Relaxed point defects in Fe2Mn3Ge3 (P63/mcm)

Each is one defect in a periodic cell, named by the atoms that it adds and removes. Nearby atoms may have rearranged, and its site needn't be the most stable one. Unless it was free, the lattice is the bulk crystal's, which may come from another functional.

One interstitial H atom (Fe12Ge18HMn18, net moment 88.1 μB), relaxed in r2SCAN with the lattice free:
49
Lattice="3.5981 -6.2321 -4.8948 -7.1963 0 -4.8948 0 0 -14.6843" pbc="T T T"
Mn -2.729 -4.732 -20.838
Mn 2.721 -4.737 -18.395
Ge -2.185 -3.79 -18.388
Mn -5.459 -0.014 -18.395
Fe -0.005 -4.169 -17.162
Fe -3.603 -2.092 -17.162
Mn -2.734 -4.741 -15.937
Ge 2.173 -3.788 -15.941
Ge -1.431 -2.483 -15.947
Ge -4.362 -0.014 -15.941
Fe -0.005 -4.166 -14.715
Fe -3.601 -2.09 -14.715
Mn 2.724 -4.741 -13.492
Ge -2.184 -3.788 -13.488
Ge 1.42 -2.483 -13.482
Mn -0.877 -1.524 -13.5
Mn -5.463 -0.014 -13.492
Ge -2.856 -0.014 -13.482
Fe -0.005 -4.169 -12.267
Fe -3.603 -2.092 -12.267
Mn -2.732 -4.737 -11.035
Ge 2.175 -3.79 -11.041
Ge -1.425 -2.473 -11.046
Mn 0.869 -1.529 -11.049
Ge -4.365 -0.014 -11.041
Mn -1.754 -0.014 -11.049
Fe -0.008 -4.171 -9.82
Fe -3.603 -2.095 -9.82
Mn 2.718 -4.732 -8.591
Ge -2.178 -3.778 -8.587
Ge 1.413 -2.471 -8.599
Mn -0.874 -1.52 -8.598
Mn -5.453 -0.014 -8.591
Ge -2.841 -0.014 -8.599
Fe -0.005 -4.169 -7.372
Fe -3.604 -2.092 -7.372
Ge 2.167 -3.778 -6.158
Ge -4.351 -0.014 -6.158
Ge -1.423 -2.471 -6.146
Mn 0.864 -1.52 -6.147
Mn -1.744 -0.014 -6.147
Fe -0.002 -4.171 -4.925
Fe -3.606 -2.09 -4.925
Ge 1.414 -2.473 -3.699
Mn -0.88 -1.529 -3.696
Ge -2.845 -0.014 -3.699
Mn 0.866 -1.524 -1.245
Mn -1.748 -0.014 -1.245
H -0.005 -0.014 -0.03
